Relaxed structures from a DFT study of C on O's site in Al2O3 (R-3c)

They can include metastable forms, forms that only their symmetry keeps from distorting, and reference structures, such as a clean host or a free molecule. Many lattices were held, and may come from another functional. Learned potentials proposed many of the starting structures, and made any amorphous part.

A supercell with the defect (32 Al, 1 C and 47 O atoms, charge +3, net moment 1 μB), relaxed in r2SCAN:
80
Lattice="4.7596 8.2438 0 9.5191 0 0 4.7596 -2.7479 -8.6642" pbc="T T T"
Al 9.542 0.01 -8.456
Al 14.298 -0.015 -8.408
Al 11.894 4.12 -8.418
Al 16.672 4.131 -8.416
O 5.707 -1.382 -7.564
O 10.483 -1.328 -7.628
O 7.913 -0.177 -7.606
O 12.636 -0.093 -7.593
O 10.218 1.491 -7.592
O 15.058 1.491 -7.553
O 12.805 2.731 -7.596
O 10.242 3.999 -7.599
O 17.389 5.618 -7.574
O 8.02 2.744 -7.545
O 14.993 4.002 -7.545
O 12.656 5.554 -7.526
Al 14.354 5.58 -6.853
Al 7.219 1.255 -6.841
Al 9.529 5.494 -6.76
Al 11.857 1.366 -6.741
Al 14.206 2.647 -6.409
Al 11.937 -1.327 -6.277
Al 9.52 2.764 -6.284
Al 7.124 -1.399 -6.25
O 4.047 -1.491 -5.407
O 8.79 -1.473 -5.446
O 11.137 0.128 -5.431
O 6.413 0.191 -5.428
O 13.343 1.366 -5.424
O 8.498 1.459 -5.406
O 11.158 2.64 -5.42
O 8.83 4.254 -5.437
O 11.008 5.479 -5.392
O 15.721 5.551 -5.427
O 13.648 4.033 -5.17
O 6.073 2.922 -5.072
Al 4.751 0.006 -4.573
Al 9.493 0.083 -4.585
Al 7.285 4.287 -4.608
Al 11.804 4.082 -4.48
C 14.667 3.605 -4.233
Al 11.874 1.342 -4.096
Al 9.555 5.538 -4.087
Al 14.216 5.715 -4.125
Al 7.132 1.352 -4.005
O 3.295 -0.012 -3.256
O 8.063 -0.012 -3.251
O 10.21 1.272 -3.267
O 12.646 5.373 -3.253
O 5.478 1.217 -3.222
O 12.517 2.814 -3.191
O 7.787 2.934 -3.242
O 10.404 4.143 -3.22
O 7.806 5.376 -3.24
O 10.259 6.98 -3.241
O 15.01 7.015 -3.236
Al 4.647 2.631 -2.374
Al 9.526 2.74 -2.397
Al 7.131 6.89 -2.396
Al 11.903 6.863 -2.385
Al 4.765 -0.041 -1.922
Al 9.515 0.003 -1.907
Al 11.882 4.112 -1.882
Al 7.257 4.114 -1.801
O 6.201 2.774 -1.155
O 1.653 -0.127 -1.07
O 6.41 -0.125 -1.068
O 4.035 1.444 -1.068
O 8.785 1.5 -1.097
O 10.976 2.737 -1.051
O 4.045 3.997 -1.126
O 6.389 5.568 -1.137
O 11.186 5.609 -1.072
O 8.585 6.849 -1.086
O 13.357 6.865 -1.078
O 8.852 4.01 -1.048
Al 7.149 1.372 -0.264
Al 4.761 5.495 -0.263
Al 9.547 5.521 -0.284
Al 2.383 1.351 -0.245

A supercell with the defect (32 Al, 1 C and 47 O atoms, charge +3, net moment 1 μB), relaxed in HSE06:
80
Lattice="4.7596 8.2438 0 9.5191 0 0 4.7596 -2.7479 -8.6642" pbc="T T T"
Al 9.542 0.011 -8.459
Al 14.298 -0.016 -8.407
Al 11.894 4.121 -8.416
Al 16.673 4.13 -8.415
O 5.708 -1.382 -7.564
O 10.484 -1.327 -7.629
O 7.913 -0.178 -7.607
O 12.637 -0.093 -7.593
O 10.217 1.491 -7.593
O 15.059 1.492 -7.553
O 12.805 2.73 -7.596
O 10.242 3.999 -7.599
O 17.389 5.618 -7.574
O 8.02 2.743 -7.546
O 14.992 4.001 -7.545
O 12.658 5.553 -7.526
Al 14.357 5.581 -6.857
Al 7.22 1.254 -6.843
Al 9.528 5.494 -6.761
Al 11.855 1.366 -6.742
Al 14.204 2.644 -6.413
Al 11.937 -1.327 -6.276
Al 9.52 2.765 -6.284
Al 7.124 -1.4 -6.248
O 4.047 -1.492 -5.406
O 8.79 -1.474 -5.446
O 11.137 0.128 -5.431
O 6.414 0.192 -5.428
O 13.342 1.364 -5.425
O 8.496 1.459 -5.407
O 11.158 2.639 -5.42
O 8.83 4.254 -5.437
O 11.009 5.478 -5.392
O 15.719 5.552 -5.428
O 13.653 4.023 -5.16
O 6.064 2.93 -5.064
Al 4.751 0.007 -4.574
Al 9.493 0.085 -4.587
Al 7.286 4.291 -4.609
Al 11.802 4.08 -4.477
C 14.662 3.605 -4.242
Al 11.873 1.342 -4.094
Al 9.557 5.54 -4.087
Al 14.216 5.719 -4.121
Al 7.132 1.351 -4.001
O 3.295 -0.012 -3.256
O 8.064 -0.013 -3.251
O 10.208 1.272 -3.267
O 12.646 5.373 -3.254
O 5.479 1.216 -3.223
O 12.512 2.813 -3.19
O 7.786 2.934 -3.243
O 10.403 4.144 -3.22
O 7.806 5.375 -3.24
O 10.259 6.98 -3.241
O 15.011 7.017 -3.235
Al 4.646 2.633 -2.38
Al 9.526 2.74 -2.399
Al 7.132 6.891 -2.396
Al 11.903 6.862 -2.386
Al 4.766 -0.04 -1.922
Al 9.516 0.003 -1.906
Al 11.882 4.11 -1.88
Al 7.256 4.114 -1.799
O 6.201 2.775 -1.155
O 1.654 -0.127 -1.069
O 6.411 -0.126 -1.069
O 4.035 1.446 -1.07
O 8.785 1.5 -1.097
O 10.975 2.737 -1.05
O 4.045 3.997 -1.127
O 6.39 5.568 -1.137
O 11.187 5.609 -1.072
O 8.586 6.85 -1.087
O 13.357 6.865 -1.078
O 8.853 4.01 -1.048
Al 7.148 1.372 -0.265
Al 4.761 5.496 -0.265
Al 9.547 5.522 -0.289
Al 2.383 1.351 -0.247

A supercell with the defect (32 Al, 1 C and 47 O atoms, charge +3, net moment 1 μB), relaxed in PBEsol:
80
Lattice="4.7596 8.2438 0 9.5191 0 0 4.7596 -2.7479 -8.6642" pbc="T T T"
Al 9.541 0.009 -8.456
Al 14.298 -0.017 -8.409
Al 11.891 4.12 -8.417
Al 16.67 4.134 -8.414
O 5.708 -1.381 -7.564
O 10.485 -1.328 -7.625
O 7.914 -0.181 -7.602
O 12.635 -0.093 -7.596
O 10.215 1.492 -7.592
O 15.059 1.491 -7.561
O 12.804 2.727 -7.603
O 10.24 3.998 -7.598
O 17.388 5.62 -7.573
O 8.02 2.747 -7.544
O 14.992 3.999 -7.543
O 12.652 5.552 -7.524
Al 7.218 1.258 -6.843
Al 9.529 5.495 -6.76
Al 14.351 5.578 -6.849
Al 11.855 1.365 -6.746
Al 14.205 2.642 -6.414
Al 11.936 -1.328 -6.276
Al 9.522 2.764 -6.281
Al 7.124 -1.397 -6.245
O 4.047 -1.493 -5.407
O 8.793 -1.481 -5.444
O 11.137 0.127 -5.433
O 6.414 0.193 -5.429
O 13.341 1.364 -5.426
O 8.496 1.461 -5.405
O 11.162 2.639 -5.421
O 8.833 4.254 -5.434
O 11.007 5.479 -5.392
O 15.72 5.547 -5.426
O 13.652 4.023 -5.168
O 6.067 2.911 -5.067
Al 4.752 0.006 -4.574
Al 9.492 0.079 -4.589
Al 7.281 4.285 -4.606
Al 11.806 4.084 -4.482
C 14.664 3.597 -4.236
Al 11.874 1.342 -4.096
Al 9.553 5.538 -4.084
Al 14.23 5.707 -4.111
Al 7.133 1.353 -4.005
O 3.299 -0.009 -3.256
O 8.066 -0.015 -3.253
O 10.208 1.273 -3.268
O 12.65 5.368 -3.252
O 5.481 1.216 -3.221
O 12.514 2.815 -3.19
O 7.784 2.937 -3.246
O 10.405 4.146 -3.218
O 7.808 5.378 -3.236
O 10.26 6.983 -3.242
O 15.016 7.024 -3.236
Al 4.653 2.64 -2.382
Al 9.524 2.742 -2.401
Al 7.134 6.895 -2.396
Al 11.905 6.862 -2.388
Al 4.766 -0.037 -1.919
Al 9.516 0.005 -1.906
Al 11.882 4.112 -1.879
Al 7.251 4.119 -1.802
O 6.2 2.775 -1.155
O 1.653 -0.127 -1.069
O 6.411 -0.125 -1.068
O 4.037 1.448 -1.066
O 8.785 1.502 -1.099
O 10.976 2.736 -1.052
O 4.046 3.998 -1.125
O 8.853 4.008 -1.052
O 6.386 5.574 -1.138
O 11.188 5.612 -1.072
O 8.583 6.852 -1.086
O 13.356 6.868 -1.079
Al 7.148 1.375 -0.267
Al 4.757 5.497 -0.263
Al 9.546 5.521 -0.29
Al 2.384 1.35 -0.246

A supercell with the defect (32 Al, 1 C and 47 O atoms, charge +3, net moment 1 μB), relaxed in RPBE:
80
Lattice="4.7596 8.2438 0 9.5191 0 0 4.7596 -2.7479 -8.6642" pbc="T T T"
Al 9.54 0.01 -8.456
Al 14.298 -0.016 -8.408
Al 11.892 4.121 -8.416
Al 16.669 4.134 -8.412
O 5.704 -1.38 -7.563
O 10.48 -1.328 -7.625
O 7.916 -0.176 -7.602
O 12.637 -0.089 -7.597
O 10.216 1.489 -7.592
O 15.06 1.488 -7.558
O 12.8 2.728 -7.601
O 10.242 4.002 -7.598
O 17.39 5.617 -7.573
O 8.015 2.748 -7.542
O 14.995 4.002 -7.541
O 12.654 5.549 -7.522
Al 7.217 1.259 -6.84
Al 9.53 5.495 -6.76
Al 14.35 5.577 -6.847
Al 11.855 1.365 -6.745
Al 14.205 2.643 -6.413
Al 11.937 -1.328 -6.276
Al 9.522 2.763 -6.281
Al 7.124 -1.396 -6.244
O 4.045 -1.49 -5.406
O 8.791 -1.477 -5.442
O 11.135 0.124 -5.433
O 6.412 0.188 -5.428
O 13.345 1.362 -5.426
O 8.5 1.46 -5.404
O 11.161 2.642 -5.421
O 8.831 4.249 -5.434
O 11.011 5.479 -5.392
O 15.725 5.549 -5.425
O 13.647 4.029 -5.175
O 6.075 2.91 -5.075
Al 4.752 0.005 -4.574
Al 9.491 0.078 -4.589
Al 7.281 4.285 -4.607
Al 11.807 4.084 -4.482
C 14.669 3.601 -4.231
Al 11.874 1.341 -4.096
Al 9.552 5.537 -4.084
Al 14.231 5.705 -4.112
Al 7.134 1.352 -4.004
O 3.295 -0.01 -3.256
O 8.062 -0.016 -3.252
O 10.21 1.276 -3.268
O 12.654 5.37 -3.25
O 5.484 1.219 -3.221
O 12.518 2.811 -3.19
O 7.786 2.934 -3.246
O 10.401 4.145 -3.218
O 7.808 5.38 -3.238
O 10.262 6.979 -3.241
O 15.018 7.017 -3.235
Al 4.655 2.641 -2.382
Al 9.523 2.741 -2.401
Al 7.133 6.894 -2.395
Al 11.905 6.861 -2.387
Al 4.765 -0.037 -1.919
Al 9.516 0.005 -1.906
Al 11.883 4.111 -1.879
Al 7.251 4.119 -1.805
O 6.203 2.775 -1.158
O 1.651 -0.123 -1.068
O 6.408 -0.122 -1.067
O 4.035 1.444 -1.066
O 8.782 1.499 -1.099
O 10.98 2.736 -1.051
O 4.047 4.003 -1.129
O 8.85 4.012 -1.052
O 6.381 5.568 -1.142
O 11.187 5.608 -1.072
O 8.586 6.852 -1.086
O 13.359 6.869 -1.077
Al 7.147 1.375 -0.267
Al 4.757 5.498 -0.263
Al 9.546 5.522 -0.289
Al 2.384 1.351 -0.245
